Relaxed structures from a DFT study of Cu on Mo's site in free-standing monolayer 2H-MoTe2

They can include metastable forms and reference structures, such as a clean host or a free molecule. Learned potentials proposed many of the starting structures, and made any amorphous part.

A slab (CuMo35Te72, charge -1, net moment 2 μB), relaxed in r2SCAN+rVV10:
108
Lattice="21.2375 0 0 -10.6187 18.3922 0 0 0 20" pbc="T T F"
Te 8.618 17.234 8.038
Te -1.734 5.142 8.249
Te 6.994 14.239 8.169
Te -7.032 14.318 8.248
Te 3.494 14.279 8.246
Te 5.21 17.329 8.17
Te 7.087 2.045 8.318
Te 10.625 2.047 8.277
Te 14.169 2.035 8.259
Te 17.753 2.036 8.285
Te 1.78 5.111 8.309
Te 5.315 5.114 8.318
Te 8.858 5.114 8.284
Te 12.405 5.112 8.276
Te 15.955 5.11 8.278
Te -3.534 8.174 8.284
Te 0.007 8.168 8.308
Te 3.539 8.173 8.279
Te 7.086 8.177 8.275
Te 10.63 8.186 8.277
Te 14.165 8.178 8.264
Te -5.306 11.244 8.286
Te -1.775 11.237 8.269
Te 1.749 11.228 8.266
Te 5.284 11.217 8.254
Te 8.847 11.253 8.259
Te 12.403 11.262 8.279
Te -3.542 14.315 8.309
Te -0.021 14.294 8.267
Te 10.637 14.357 8.293
Te -5.304 17.378 8.311
Te -1.772 17.372 8.281
Te 1.738 17.36 8.255
Te 3.564 2.057 8.353
Te 0.01 1.972 8.514
Te -8.909 17.41 8.515
Mo 15.937 3.054 10.05
Mo 7.041 12.253 10.043
Mo 8.696 15.248 9.972
Mo 5.282 15.309 10.007
Mo 6.941 18.305 9.964
Mo 3.515 18.364 10.044
Mo 10.619 -0.001 10.069
Mo 5.337 3.081 10.124
Mo 8.876 3.074 10.084
Mo 12.407 3.059 10.061
Mo -1.791 3.218 10.12
Mo -3.501 6.128 10.077
Mo -0.001 6.122 10.109
Mo 7.101 6.15 10.083
Mo 10.634 6.139 10.068
Mo 14.178 6.141 10.065
Mo 3.536 6.167 10.1
Mo -1.774 9.212 10.078
Mo 1.784 9.208 10.079
Mo 5.308 9.196 10.068
Mo 8.851 9.214 10.06
Mo 12.409 9.207 10.065
Mo 15.922 9.191 10.069
Mo 3.519 12.246 10.051
Mo -7.063 12.296 10.077
Mo -3.527 12.25 10.078
Mo -0.012 12.254 10.068
Mo 10.614 12.272 10.051
Mo -8.723 15.227 10.121
Mo -5.318 15.329 10.11
Mo -1.753 15.333 10.08
Mo 1.746 15.317 10.051
Mo -3.51 18.372 10.101
Mo 3.682 0.04 10.174
Mo 1.877 3.172 10.174
Cu 0.68 0.391 10.344
Te 8.926 17.409 11.549
Te 14.177 2.022 11.843
Te 17.715 1.959 11.801
Te 15.945 5.09 11.849
Te 8.838 11.265 11.843
Te 3.529 14.299 11.827
Te 7.025 14.297 11.842
Te 10.554 14.36 11.802
Te 5.284 17.328 11.838
Te 7.124 2.047 11.887
Te 10.648 2.044 11.865
Te 5.334 5.147 11.886
Te 8.873 5.123 11.872
Te 12.409 5.108 11.852
Te 1.796 5.19 11.946
Te -3.544 8.18 11.863
Te 0.004 8.199 11.869
Te 3.552 8.206 11.885
Te 7.094 8.199 11.865
Te 10.628 8.192 11.851
Te 14.16 8.175 11.867
Te -5.306 11.232 11.862
Te -1.767 11.241 11.879
Te 5.296 11.245 11.852
Te 1.765 11.25 11.866
Te 12.381 11.263 11.85
Te -3.517 14.296 11.87
Te 0.007 14.296 11.866
Te -5.229 17.353 11.946
Te -1.736 17.365 11.886
Te 1.769 17.357 11.853
Te 3.61 2.084 11.962
Te 0.023 2.195 11.958
Te -1.769 5.173 11.956
Te -7.022 14.272 11.96
Te -8.708 17.311 11.96

A slab (CuMo35Te72, charge -1, net moment 2 μB), relaxed in r2SCAN+rVV10:
108
Lattice="21.2375 0 0 -10.6187 18.3922 0 0 0 20" pbc="T T F"
Te -8.641 17.275 8.007
Te -6.992 14.24 8.115
Te 7.099 2.045 8.223
Te 10.638 2.047 8.25
Te 3.548 2.087 8.18
Te 1.758 5.141 8.248
Te 5.306 5.136 8.249
Te 8.857 5.121 8.237
Te 3.538 8.183 8.243
Te 7.083 8.187 8.239
Te 14.164 8.169 8.248
Te -5.287 11.215 8.234
Te -1.752 11.22 8.237
Te 1.77 11.231 8.246
Te 8.832 11.266 8.249
Te 12.39 11.254 8.23
Te -3.495 14.283 8.21
Te 0.018 14.29 8.24
Te 7.003 14.296 8.221
Te -5.233 17.357 8.157
Te -1.732 17.361 8.212
Te 14.184 2.038 8.299
Te -1.757 5.087 8.287
Te 12.402 5.109 8.264
Te 15.944 5.089 8.304
Te -3.531 8.153 8.267
Te 0.001 8.159 8.286
Te 10.62 8.19 8.252
Te 5.299 11.237 8.261
Te 3.532 14.304 8.283
Te 10.583 14.37 8.279
Te 1.781 17.368 8.261
Te 5.309 17.355 8.3
Te 17.731 2.015 8.393
Te 8.927 17.38 8.548
Te 0.051 1.904 8.56
Mo 3.638 0.034 9.912
Mo -8.676 15.292 9.91
Mo 5.317 3.065 10.003
Mo 8.858 3.075 10.025
Mo 7.091 6.147 10.033
Mo 10.619 6.139 10.04
Mo 3.524 6.159 10.047
Mo 5.309 9.186 10.043
Mo 8.839 9.217 10.038
Mo 12.402 9.213 10.034
Mo 15.93 9.188 10.044
Mo 0.003 12.249 10.041
Mo -7.053 12.273 10.009
Mo -3.516 12.251 10.02
Mo 10.622 12.268 10.021
Mo -5.295 15.303 9.964
Mo -1.749 15.326 10.017
Mo -3.495 18.369 10.001
Mo -0.001 18.386 10.038
Mo 12.391 3.066 10.061
Mo 15.923 3.065 10.121
Mo 1.884 3.162 10.072
Mo -3.518 6.135 10.085
Mo -0.004 6.115 10.089
Mo 14.16 6.145 10.063
Mo -1.774 9.203 10.056
Mo 1.784 9.204 10.052
Mo 3.521 12.245 10.055
Mo 7.053 12.281 10.056
Mo 8.661 15.193 10.118
Mo 1.751 15.323 10.056
Mo 5.294 15.307 10.1
Mo 3.521 18.372 10.085
Mo -1.787 3.169 10.179
Mo 6.941 18.355 10.193
Cu 20.647 0.297 10.421
Te -8.984 17.472 11.499
Te 10.695 14.384 11.746
Te 3.588 1.992 11.801
Te 7.083 2.031 11.795
Te 10.602 2.043 11.832
Te 5.318 5.1 11.809
Te 8.849 5.112 11.827
Te 12.379 5.12 11.845
Te 0.008 8.193 11.846
Te 3.549 8.182 11.848
Te 7.088 8.178 11.836
Te 10.621 8.195 11.822
Te 14.152 8.197 11.845
Te -1.772 11.249 11.841
Te 5.298 11.218 11.839
Te -5.303 11.254 11.814
Te 8.862 11.266 11.827
Te 12.401 11.273 11.813
Te -7.04 14.327 11.808
Te -3.54 14.313 11.79
Te -0.02 14.294 11.836
Te -5.315 17.36 11.757
Te -1.775 17.359 11.825
Te 14.129 2.038 11.878
Te 17.675 2.06 11.946
Te 1.796 5.148 11.899
Te 15.92 5.137 11.875
Te -1.772 5.192 11.947
Te -3.544 8.198 11.856
Te 1.758 11.235 11.852
Te 3.494 14.278 11.858
Te 5.194 17.321 11.95
Te 1.729 17.361 11.857
Te 0.041 2.209 11.962
Te 6.985 14.231 11.964
Te 8.652 17.24 11.993

A slab (CuMo35Te72, charge -1), relaxed in r2SCAN+rVV10:
108
Lattice="21.2375 0 0 -10.6187 18.3922 0 0 0 20" pbc="T T F"
Te 8.725 17.299 8.002
Te 10.607 2.044 8.25
Te 14.148 2.042 8.228
Te 17.703 2.083 8.193
Te 12.389 5.113 8.243
Te 7.074 8.163 8.249
Te 10.623 8.172 8.242
Te 14.164 8.177 8.243
Te -1.769 11.24 8.246
Te 1.763 11.236 8.239
Te 5.298 11.23 8.22
Te 8.842 11.231 8.227
Te -0.007 14.301 8.239
Te 3.531 14.3 8.216
Te 7.074 14.281 8.169
Te 10.656 14.289 8.193
Te 1.755 17.365 8.22
Te 5.286 17.378 8.17
Te 7.051 2.038 8.3
Te -1.746 5.132 8.258
Te 1.759 5.094 8.285
Te 5.29 5.088 8.3
Te 8.837 5.102 8.264
Te 15.942 5.122 8.259
Te -3.534 8.18 8.252
Te 0.003 8.166 8.284
Te 3.536 8.166 8.263
Te -5.301 11.241 8.252
Te 12.407 11.245 8.259
Te -7.048 14.314 8.258
Te -3.546 14.312 8.284
Te -5.328 17.368 8.285
Te -1.779 17.372 8.263
Te 3.494 2.018 8.411
Te -0.039 1.916 8.549
Te -8.98 17.401 8.549
Mo 17.67 0.036 9.929
Mo 8.866 15.284 9.929
Mo 15.928 3.047 10.017
Mo 12.387 3.067 10.03
Mo 10.621 6.132 10.04
Mo 14.157 6.137 10.038
Mo -5.308 9.197 10.044
Mo 5.31 9.207 10.039
Mo 8.85 9.194 10.03
Mo 12.394 9.191 10.038
Mo 0.001 12.262 10.039
Mo 3.54 12.26 10.019
Mo 7.058 12.254 10.009
Mo 10.603 12.27 10.016
Mo 1.769 15.328 10.019
Mo 5.325 15.336 9.971
Mo 0.01 18.388 10.039
Mo 3.523 18.377 10.009
Mo 5.314 3.068 10.123
Mo 8.852 3.059 10.061
Mo 19.344 3.15 10.084
Mo -3.513 6.149 10.053
Mo 0.013 6.125 10.092
Mo 3.521 6.148 10.082
Mo 7.075 6.137 10.061
Mo -1.778 9.211 10.052
Mo 1.778 9.213 10.052
Mo -3.53 12.247 10.052
Mo -7.05 12.275 10.053
Mo 12.4 15.177 10.084
Mo -5.308 15.341 10.092
Mo -1.751 15.326 10.052
Mo -3.534 18.367 10.082
Mo 1.779 3.201 10.196
Mo -6.958 18.333 10.197
Cu 0.655 0.379 10.437
Te 9.089 17.509 11.485
Te 10.637 2.038 11.836
Te 14.157 2.028 11.809
Te 17.664 1.993 11.826
Te 8.857 5.114 11.843
Te 12.393 5.106 11.829
Te 15.93 5.093 11.816
Te -3.544 8.186 11.845
Te -0.001 8.207 11.846
Te 7.084 8.193 11.836
Te 10.618 8.179 11.829
Te 14.157 8.173 11.836
Te -5.302 11.23 11.845
Te -1.758 11.247 11.848
Te 8.835 11.247 11.809
Te 12.376 11.249 11.816
Te 1.782 11.263 11.833
Te 5.311 11.262 11.823
Te -3.513 14.288 11.846
Te 0.026 14.304 11.833
Te 3.569 14.322 11.79
Te 7.104 14.34 11.765
Te 10.558 14.301 11.826
Te 1.79 17.361 11.823
Te 5.352 17.375 11.766
Te 7.107 2.033 11.875
Te 3.558 2.055 11.937
Te -1.782 5.148 11.904
Te 5.315 5.138 11.874
Te 3.551 8.212 11.851
Te -7.051 14.274 11.904
Te -1.731 17.362 11.851
Te -0.022 2.251 11.998
Te 1.784 5.222 11.956
Te -8.681 17.247 11.998
Te -5.206 17.326 11.956

A slab (CuMo35Te72, charge -1, net moment 4 μB), relaxed in r2SCAN+rVV10:
108
Lattice="21.2375 0 0 -10.6187 18.3922 0 0 0 20" pbc="T T F"
Te -7.035 14.29 8.142
Te 7.017 14.273 8.14
Te 5.2 17.333 8.105
Te 8.668 17.328 8.127
Te -5.232 17.36 8.137
Te 7.088 2.048 8.207
Te 14.165 2.043 8.195
Te 3.543 2.075 8.219
Te 10.624 2.051 8.19
Te 1.762 5.135 8.197
Te 5.298 5.125 8.222
Te 8.848 5.117 8.197
Te 12.4 5.113 8.201
Te 15.951 5.115 8.21
Te -1.745 5.15 8.16
Te -3.536 8.18 8.205
Te 0.005 8.174 8.23
Te 3.537 8.182 8.197
Te 7.078 8.179 8.191
Te 10.621 8.181 8.189
Te 14.163 8.177 8.184
Te -5.298 11.237 8.182
Te -1.765 11.237 8.184
Te 1.758 11.235 8.188
Te 5.292 11.228 8.18
Te 8.841 11.246 8.174
Te 12.396 11.247 8.179
Te -3.522 14.3 8.192
Te -0.005 14.295 8.181
Te 3.507 14.287 8.183
Te 10.62 14.324 8.156
Te -8.702 17.361 8.15
Te -1.748 17.368 8.18
Te 1.745 17.367 8.188
Te 17.747 2.05 8.254
Te 0.014 1.875 8.544
Cu 10.591 17.742 9.827
Mo -8.781 15.297 9.931
Mo 8.768 15.27 9.927
Mo 3.724 0.004 9.976
Mo 10.615 0.006 9.985
Mo 5.329 3.075 10.003
Mo 8.866 3.072 9.989
Mo 12.393 3.059 9.987
Mo 15.916 3.07 9.994
Mo -3.505 6.144 10.004
Mo -0.009 6.121 10.025
Mo 7.087 6.15 9.994
Mo 10.622 6.14 9.985
Mo 14.171 6.148 9.989
Mo 3.515 6.17 10.011
Mo -1.777 9.219 9.997
Mo 1.785 9.216 9.999
Mo 5.31 9.202 9.988
Mo 8.849 9.211 9.977
Mo 12.396 9.205 9.976
Mo 15.919 9.205 9.985
Mo -7.062 12.274 9.968
Mo -3.529 12.252 9.98
Mo -0.006 12.262 9.986
Mo 3.526 12.251 9.98
Mo 7.056 12.26 9.966
Mo 10.616 12.278 9.953
Mo -5.301 15.335 9.968
Mo -1.751 15.33 9.981
Mo 1.75 15.319 9.98
Mo 5.275 15.331 9.962
Mo 6.871 18.308 9.952
Mo -3.503 18.366 9.985
Mo 3.521 18.37 9.98
Mo 1.866 3.202 10.056
Mo -1.789 3.265 10.051
Te 17.711 2.006 11.743
Te 10.617 14.351 11.717
Te -8.801 17.424 11.66
Te 8.781 17.387 11.661
Te 3.583 2.039 11.804
Te 7.101 2.037 11.777
Te 10.626 2.048 11.784
Te 14.158 2.033 11.78
Te 0.005 2.146 11.787
Te 5.313 5.127 11.784
Te 8.856 5.117 11.782
Te 12.396 5.113 11.773
Te 15.938 5.113 11.781
Te -3.549 8.197 11.786
Te 0.003 8.201 11.784
Te 3.549 8.204 11.801
Te 7.089 8.192 11.782
Te 10.622 8.19 11.77
Te 14.154 8.187 11.783
Te 5.306 11.247 11.776
Te -5.312 11.252 11.774
Te -1.771 11.252 11.791
Te 1.765 11.253 11.789
Te 8.852 11.266 11.757
Te 12.384 11.265 11.754
Te -7.069 14.316 11.77
Te -3.534 14.305 11.761
Te -0.003 14.301 11.784
Te 3.524 14.296 11.764
Te 7.05 14.302 11.764
Te -5.242 17.346 11.813
Te 5.232 17.326 11.825
Te -1.749 17.364 11.788
Te 1.753 17.364 11.776
Te -1.774 5.196 11.895
Te 1.779 5.176 11.87

A slab (CuMo35Te72, charge -1, net moment 2 μB), relaxed in HSE06:
108
Lattice="21.0747 0 0 -10.5374 18.2512 0 0 0 20" pbc="T T F"
Te -8.56 17.12 8.03
Te -6.927 14.121 8.136
Te 7.035 2.023 8.246
Te 3.495 2.057 8.243
Te 1.731 5.124 8.244
Te 12.296 11.164 8.249
Te -3.46 14.167 8.233
Te 6.941 14.186 8.223
Te -5.164 17.201 8.165
Te -1.714 17.227 8.24
Te 10.548 2.032 8.27
Te 14.064 2.025 8.316
Te -1.753 5.076 8.296
Te 5.253 5.091 8.267
Te 8.778 5.078 8.261
Te 12.298 5.07 8.283
Te 15.812 5.059 8.32
Te -3.509 8.099 8.283
Te -0.004 8.109 8.302
Te 3.508 8.124 8.264
Te 7.023 8.121 8.252
Te 10.532 8.126 8.272
Te 14.049 8.106 8.267
Te -5.245 11.126 8.256
Te -1.737 11.138 8.255
Te 1.755 11.15 8.261
Te 5.257 11.151 8.277
Te 8.761 11.178 8.267
Te 0.019 14.181 8.259
Te 3.501 14.195 8.3
Te 10.511 14.259 8.314
Te 1.764 17.237 8.282
Te 5.254 17.22 8.301
Te 17.582 2.014 8.405
Te 0.017 1.941 8.536
Te 8.842 17.245 8.543
Mo -8.581 15.146 9.941
Mo -6.892 18.211 9.926
Mo 5.28 3.045 10.021
Mo 8.782 3.044 10.04
Mo 7.022 6.102 10.044
Mo 8.76 9.143 10.048
Mo 12.304 9.141 10.046
Mo -6.995 12.169 10.024
Mo -3.484 12.153 10.036
Mo 10.54 12.158 10.034
Mo -5.238 15.176 9.985
Mo -1.73 15.202 10.034
Mo -3.469 18.223 10.019
Mo 10.54 -0.001 10.054
Mo 12.287 3.042 10.074
Mo 15.787 3.05 10.127
Mo 1.821 3.202 10.095
Mo -3.498 6.098 10.095
Mo -0.009 6.084 10.097
Mo 3.484 6.112 10.057
Mo 10.53 6.09 10.052
Mo 14.043 6.099 10.075
Mo -1.765 9.139 10.067
Mo 1.767 9.142 10.062
Mo 5.271 9.116 10.052
Mo 15.804 9.114 10.056
Mo 0.005 12.156 10.054
Mo 3.492 12.151 10.065
Mo 6.994 12.191 10.064
Mo 8.575 15.069 10.119
Mo 1.737 15.208 10.068
Mo 5.252 15.194 10.105
Mo 3.496 18.232 10.096
Mo -1.782 3.175 10.178
Mo 6.866 18.21 10.185
Cu 20.523 0.302 10.38
Te -8.87 17.298 11.538
Te 10.609 14.264 11.743
Te 3.539 1.963 11.779
Te 7.02 2.011 11.807
Te 10.516 2.029 11.842
Te 5.263 5.061 11.815
Te 8.769 5.071 11.83
Te 0.003 8.142 11.849
Te 3.521 8.126 11.848
Te 7.027 8.114 11.842
Te 10.532 8.132 11.825
Te 5.256 11.133 11.841
Te -5.259 11.161 11.822
Te -1.755 11.164 11.849
Te 8.786 11.177 11.83
Te 12.305 11.181 11.821
Te -6.967 14.194 11.833
Te -3.502 14.194 11.802
Te -0.015 14.184 11.844
Te -5.252 17.208 11.789
Te -1.755 17.224 11.831
Te 14.015 2.024 11.881
Te 17.536 2.049 11.93
Te 0.024 2.206 11.944
Te 1.773 5.147 11.925
Te 12.276 5.082 11.85
Te 15.791 5.101 11.877
Te -1.766 5.171 11.949
Te -3.521 8.141 11.862
Te 14.038 8.133 11.851
Te 1.746 11.152 11.858
Te 3.47 14.17 11.858
Te 1.718 17.229 11.863
Te 6.925 14.125 11.97
Te 8.606 17.119 11.952
Te 5.157 17.188 11.954

A slab (CuMo35Te72, charge -1, net moment 2 μB), relaxed in HSE06:
108
Lattice="21.0747 0 0 -10.5374 18.2512 0 0 0 20" pbc="T T F"
Te 6.921 14.113 8.147
Te 8.562 17.086 8.055
Te 14.056 2.02 8.248
Te 14.053 8.113 8.248
Te 5.239 11.128 8.245
Te 8.773 11.162 8.247
Te -6.961 14.195 8.213
Te 3.463 14.169 8.235
Te 1.728 17.227 8.24
Te 5.184 17.198 8.183
Te 7.027 2.024 8.302
Te 10.542 2.031 8.265
Te 17.61 2.034 8.257
Te -1.723 5.101 8.251
Te 1.764 5.11 8.264
Te 5.268 5.075 8.302
Te 8.783 5.071 8.274
Te 12.303 5.073 8.259
Te 15.826 5.072 8.267
Te -3.508 8.113 8.262
Te 0.002 8.115 8.29
Te 3.511 8.117 8.266
Te 7.028 8.112 8.26
Te 10.545 8.122 8.266
Te 1.735 11.144 8.25
Te -5.264 11.151 8.272
Te -1.759 11.15 8.253
Te 12.307 11.175 8.262
Te -3.505 14.196 8.29
Te -0.017 14.184 8.254
Te 10.549 14.256 8.311
Te -5.244 17.221 8.273
Te -1.754 17.237 8.271
Te 3.524 2.032 8.364
Te 0.028 1.989 8.483
Te -8.847 17.274 8.501
Mo 12.309 3.041 10.041
Mo 15.816 3.027 10.031
Mo 10.55 6.088 10.047
Mo 14.059 6.092 10.043
Mo 5.268 9.123 10.048
Mo 8.776 9.14 10.04
Mo 12.315 9.137 10.043
Mo 15.802 9.111 10.046
Mo -0.01 12.159 10.047
Mo 3.485 12.153 10.033
Mo 6.981 12.155 10.025
Mo 10.53 12.159 10.031
Mo 8.575 15.114 9.966
Mo 1.734 15.202 10.034
Mo 5.237 15.171 9.996
Mo 0.006 18.249 10.049
Mo 3.479 18.228 10.026
Mo 6.914 18.203 9.951
Mo 8.802 3.042 10.063
Mo 5.302 3.063 10.101
Mo -1.785 3.166 10.1
Mo 1.832 3.222 10.144
Mo -3.482 6.092 10.054
Mo 0.005 6.091 10.084
Mo 3.503 6.125 10.077
Mo 7.037 6.104 10.062
Mo -1.766 9.142 10.054
Mo 1.765 9.141 10.057
Mo -7.006 12.199 10.054
Mo -3.496 12.152 10.055
Mo -8.605 15.097 10.097
Mo -5.264 15.198 10.084
Mo -1.737 15.21 10.058
Mo -6.853 18.23 10.143
Mo -3.49 18.224 10.079
Cu 0.542 0.339 10.318
Te 8.814 17.226 11.586
Te 10.564 2.028 11.837
Te 14.063 2.009 11.817
Te 17.572 1.959 11.794
Te 8.798 5.08 11.84
Te 12.307 5.069 11.828
Te 15.817 5.054 11.817
Te -3.518 8.119 11.838
Te -0.002 8.144 11.841
Te 7.036 8.132 11.84
Te 10.544 8.128 11.82
Te 14.049 8.11 11.838
Te -5.264 11.138 11.829
Te 1.749 11.163 11.841
Te 5.25 11.153 11.825
Te 8.767 11.174 11.818
Te 12.288 11.174 11.823
Te -3.482 14.178 11.842
Te 0.008 14.185 11.839
Te 3.495 14.187 11.807
Te 6.95 14.164 11.843
Te 10.476 14.251 11.752
Te 1.756 17.223 11.831
Te 5.25 17.199 11.797
Te 7.061 2.024 11.86
Te 3.562 2.054 11.898
Te 0.034 2.203 11.934
Te -1.757 5.135 11.908
Te 5.285 5.106 11.858
Te 1.778 5.186 11.938
Te 3.522 8.148 11.855
Te -1.753 11.154 11.851
Te -6.949 14.149 11.945
Te -8.653 17.17 11.902
Te -5.175 17.197 11.932
Te -1.721 17.231 11.853

A slab (CuMo35Te72, charge -1, net moment 4 μB), relaxed in HSE06:
108
Lattice="21.0747 0 0 -10.5374 18.2512 0 0 0 20" pbc="T T F"
Te -5.176 17.209 8.141
Te 5.153 17.19 8.114
Te 3.515 2.044 8.244
Te 7.036 2.023 8.217
Te 10.541 2.03 8.201
Te 14.05 2.019 8.207
Te -1.739 5.123 8.152
Te 1.747 5.108 8.188
Te 5.258 5.08 8.229
Te 8.779 5.072 8.211
Te 12.302 5.069 8.214
Te 15.824 5.073 8.218
Te -3.513 8.117 8.214
Te 0.003 8.115 8.234
Te 3.512 8.118 8.208
Te 7.025 8.113 8.203
Te 10.538 8.114 8.202
Te 14.051 8.112 8.196
Te -5.257 11.145 8.194
Te -1.751 11.147 8.195
Te 1.745 11.146 8.198
Te 5.251 11.138 8.194
Te 8.773 11.159 8.192
Te 12.3 11.159 8.196
Te -6.972 14.171 8.162
Te -3.49 14.18 8.205
Te -0.004 14.18 8.194
Te 3.478 14.171 8.199
Te 6.959 14.161 8.158
Te 10.541 14.218 8.187
Te -8.63 17.218 8.181
Te -1.732 17.228 8.196
Te 1.73 17.227 8.202
Te 8.606 17.199 8.169
Te 17.601 2.025 8.275
Te 0.003 1.904 8.49
Mo 8.686 15.145 9.948
Cu 10.521 17.641 9.884
Mo 10.534 0.003 9.991
Mo 5.298 3.05 10.005
Mo 8.797 3.04 9.994
Mo 12.294 3.029 9.992
Mo 15.781 3.049 9.997
Mo 1.827 3.199 10.042
Mo -1.773 3.257 10.035
Mo -3.48 6.095 10.003
Mo -0.012 6.079 10.019
Mo 3.487 6.116 10.009
Mo 7.028 6.099 9.997
Mo 10.539 6.089 9.991
Mo 14.061 6.099 9.993
Mo -1.764 9.145 9.998
Mo 1.769 9.142 10
Mo 5.271 9.127 9.992
Mo 8.78 9.136 9.984
Mo 12.299 9.129 9.983
Mo 15.794 9.13 9.99
Mo -3.501 12.15 9.987
Mo 3.497 12.15 9.987
Mo -7.002 12.171 9.977
Mo -0.005 12.162 9.991
Mo 6.998 12.161 9.976
Mo 10.534 12.179 9.966
Mo -8.697 15.173 9.951
Mo -5.247 15.207 9.978
Mo -1.736 15.203 9.988
Mo 1.733 15.194 9.987
Mo 5.226 15.207 9.974
Mo 6.796 18.146 9.967
Mo -6.818 18.213 9.985
Mo -3.476 18.219 9.991
Mo 3.491 18.221 9.987
Te 17.577 1.992 11.724
Te -0.002 2.094 11.744
Te 10.538 14.236 11.72
Te 8.685 17.237 11.69
Te -8.699 17.256 11.696
Te 3.543 2.017 11.778
Te 7.046 2.016 11.777
Te 10.543 2.027 11.785
Te 14.046 2.012 11.778
Te 5.268 5.082 11.779
Te 8.785 5.073 11.778
Te 12.3 5.07 11.77
Te 15.815 5.072 11.777
Te -3.522 8.129 11.78
Te 0.001 8.134 11.777
Te 3.52 8.134 11.793
Te 7.033 8.124 11.78
Te 10.539 8.122 11.77
Te 14.044 8.12 11.782
Te -5.267 11.155 11.775
Te -1.756 11.158 11.789
Te 1.75 11.159 11.787
Te 5.262 11.152 11.776
Te 8.781 11.173 11.759
Te 12.291 11.172 11.755
Te -6.997 14.19 11.776
Te -3.499 14.183 11.763
Te -0.003 14.184 11.785
Te 3.49 14.177 11.766
Te 6.984 14.182 11.773
Te -5.184 17.198 11.827
Te -1.733 17.225 11.785
Te 1.736 17.225 11.776
Te 5.177 17.184 11.839
Te 1.759 5.14 11.862
Te -1.76 5.155 11.886

A slab (CuMo35Te72, charge -1, net moment 2 μB), relaxed in HSE06:
108
Lattice="21.0747 0 0 -10.5374 18.2512 0 0 0 20" pbc="T T F"
Te -1.742 5.17 8.148
Te 6.953 14.147 8.145
Te -6.955 14.15 8.135
Te -5.204 17.194 8.128
Te 5.185 17.188 8.109
Te 7.021 2.018 8.221
Te 10.538 2.03 8.198
Te 14.06 2.021 8.212
Te 5.248 5.08 8.227
Te 8.773 5.064 8.215
Te 12.303 5.063 8.218
Te 15.828 5.079 8.219
Te 1.742 5.154 8.179
Te -3.511 8.134 8.214
Te 0.003 8.146 8.229
Te 3.512 8.134 8.208
Te 7.019 8.104 8.202
Te 10.537 8.104 8.205
Te 14.055 8.105 8.198
Te -5.251 11.141 8.195
Te 5.251 11.138 8.195
Te 8.766 11.139 8.199
Te 12.312 11.141 8.203
Te -1.747 11.163 8.196
Te 1.746 11.162 8.2
Te -3.49 14.185 8.214
Te -0.001 14.193 8.192
Te 3.486 14.18 8.207
Te 10.537 14.164 8.193
Te -8.692 17.19 8.244
Te -1.742 17.237 8.204
Te 1.742 17.238 8.211
Te 8.674 17.185 8.227
Te 3.49 2.045 8.255
Te 17.613 2.034 8.284
Te -0.006 2.013 8.502
Cu 10.515 17.537 9.899
Mo 10.534 0.013 9.993
Mo 8.792 3.03 9.996
Mo 12.292 3.022 9.994
Mo 5.283 3.051 10.004
Mo 15.788 3.056 10
Mo -1.776 3.312 10.034
Mo 1.814 3.257 10.038
Mo -3.484 6.118 10.005
Mo -0.014 6.122 10.019
Mo 3.486 6.133 10.009
Mo 7.018 6.092 9.998
Mo 10.536 6.079 9.993
Mo 14.065 6.093 9.996
Mo 5.272 9.13 9.994
Mo 8.772 9.116 9.987
Mo 12.305 9.112 9.986
Mo 15.796 9.131 9.993
Mo -1.761 9.163 10.001
Mo 1.768 9.159 10.001
Mo -3.499 12.15 9.99
Mo 10.536 12.139 9.971
Mo -6.985 12.169 9.981
Mo -0.002 12.179 9.994
Mo 3.502 12.153 9.989
Mo 6.989 12.163 9.98
Mo -8.664 15.06 9.959
Mo 8.675 15.078 9.954
Mo -5.263 15.206 9.981
Mo -1.73 15.21 9.991
Mo 1.736 15.203 9.99
Mo 5.247 15.21 9.978
Mo 6.814 18.146 9.973
Mo -6.823 18.195 9.982
Mo -3.51 18.211 9.993
Mo 3.523 18.222 9.99
Te -8.763 17.227 11.63
Te 17.593 2.005 11.72
Te -0.005 2.163 11.713
Te 10.535 14.178 11.728
Te 8.742 17.218 11.653
Te 3.514 2.017 11.762
Te 7.029 2.011 11.773
Te 10.54 2.028 11.791
Te 14.055 2.014 11.778
Te 5.257 5.08 11.78
Te 8.777 5.065 11.777
Te 12.3 5.064 11.771
Te 15.819 5.078 11.782
Te -3.52 8.146 11.785
Te 3.52 8.148 11.795
Te 7.026 8.113 11.784
Te 10.538 8.111 11.772
Te 14.049 8.112 11.785
Te 0.002 8.164 11.786
Te -5.26 11.151 11.781
Te -1.751 11.173 11.793
Te 1.751 11.173 11.79
Te 5.261 11.15 11.781
Te 8.773 11.152 11.759
Te 12.303 11.152 11.756
Te -6.976 14.166 11.812
Te -3.498 14.188 11.76
Te 0 14.197 11.791
Te 3.497 14.185 11.764
Te 6.977 14.167 11.797
Te -5.214 17.186 11.842
Te -1.743 17.234 11.781
Te 1.747 17.236 11.771
Te -1.76 5.199 11.891
Te 1.755 5.182 11.868
Te 5.204 17.182 11.852
